Relaxed structures: Fm-3m HfN(100) on P42/mnm FeF2(001)

2 cells of HfN(100) on 1 of FeF2(001), with [010] along [100]; the film is strained by +2.3% and +2.3% in the plane and −0.5% along its normal. The learned potential PET-MAD placed the film on the substrate, for up to three pairs of terminations. DFT then relaxed up to 6 Å on each side of the interface, with the rest of the substrate held and the rest of the film rigid, and the same atoms of each slab alone.

The interface (28 F, 14 Fe, 12 Hf and 12 N atoms), relaxed in r2SCAN+rVV10:
66
Lattice="4.6183 0 0 0 4.6183 0 0 0 48" pbc="T T F"
F 3.611 1.003 6.698
F 1.008 3.615 6.698
Fe 2.311 2.31 6.915
Fe 0 0.001 8.192
F 1.37 1.374 8.391
F 3.249 3.243 8.392
F 3.713 0.908 9.879
F 0.909 3.716 9.878
Fe 2.308 2.31 9.954
Fe 0 0 11.476
F 1.391 1.391 11.476
F 3.227 3.227 11.476
F 3.7 0.918 13.141
Fe 2.309 2.309 13.141
F 0.918 3.7 13.141
Fe 0 0 14.807
F 1.391 1.391 14.807
F 3.227 3.227 14.807
F 3.7 0.918 16.472
Fe 2.309 2.309 16.472
F 0.918 3.7 16.472
Fe 0 0 18.137
F 1.391 1.391 18.137
F 3.227 3.227 18.137
F 3.7 0.918 19.803
Fe 2.309 2.309 19.803
F 0.918 3.7 19.803
Fe 0 0 21.468
F 1.391 1.391 21.468
F 3.227 3.227 21.468
F 3.7 0.918 23.133
Fe 2.309 2.309 23.133
F 0.918 3.7 23.133
Fe 4.608 0.012 24.772
F 1.424 1.357 24.77
F 3.266 3.194 24.768
F 0.986 3.63 26.284
Fe 2.396 2.226 26.401
F 3.753 0.869 26.486
F 1.136 1.579 27.998
F 3.042 3.492 27.997
Fe 0.371 4.252 28.108
Hf 0.759 1.551 30.104
N 0.775 3.85 30.076
Hf 3.073 3.865 30.104
N 3.061 1.564 30.191
N 0.761 1.563 32.261
N 3.061 3.864 32.261
Hf 3.072 1.552 32.39
Hf 0.75 3.874 32.373
Hf 0.761 1.553 34.54
Hf 3.071 3.863 34.54
N 3.067 1.557 34.614
N 0.766 3.858 34.602
N 0.762 1.553 36.791
Hf 3.071 1.553 36.791
Hf 0.762 3.862 36.791
N 3.071 3.862 36.791
Hf 0.764 1.553 39.029
Hf 3.073 3.862 39.029
N 3.074 1.552 39.055
N 0.764 3.862 39.055
Hf 3.075 1.553 41.17
Hf 0.766 3.862 41.17
N 0.765 1.553 41.35
N 3.074 3.862 41.35

The strained slab of Fm-3m HfN(100) alone (12 Hf and 12 N atoms), relaxed in r2SCAN+rVV10:
24
Lattice="4.6183 0 0 0 4.6183 0 0 0 25.6" pbc="T T F"
N 3.075 1.552 7.177
N 0.767 3.86 7.177
Hf 0.766 1.552 7.345
Hf 3.076 3.861 7.345
N 0.766 1.552 9.419
N 3.075 3.861 9.419
Hf 3.076 1.552 9.507
Hf 0.766 3.861 9.507
Hf 0.766 1.552 11.648
Hf 3.075 3.862 11.648
N 3.075 1.553 11.741
N 0.766 3.862 11.741
N 0.766 1.553 13.916
Hf 3.075 1.553 13.916
Hf 0.766 3.862 13.916
N 3.075 3.862 13.916
Hf 0.768 1.553 16.153
N 3.077 1.552 16.179
N 0.768 3.861 16.179
Hf 3.077 3.862 16.153
Hf 3.079 1.553 18.294
Hf 0.769 3.862 18.294
N 0.769 1.552 18.474
N 3.078 3.862 18.474
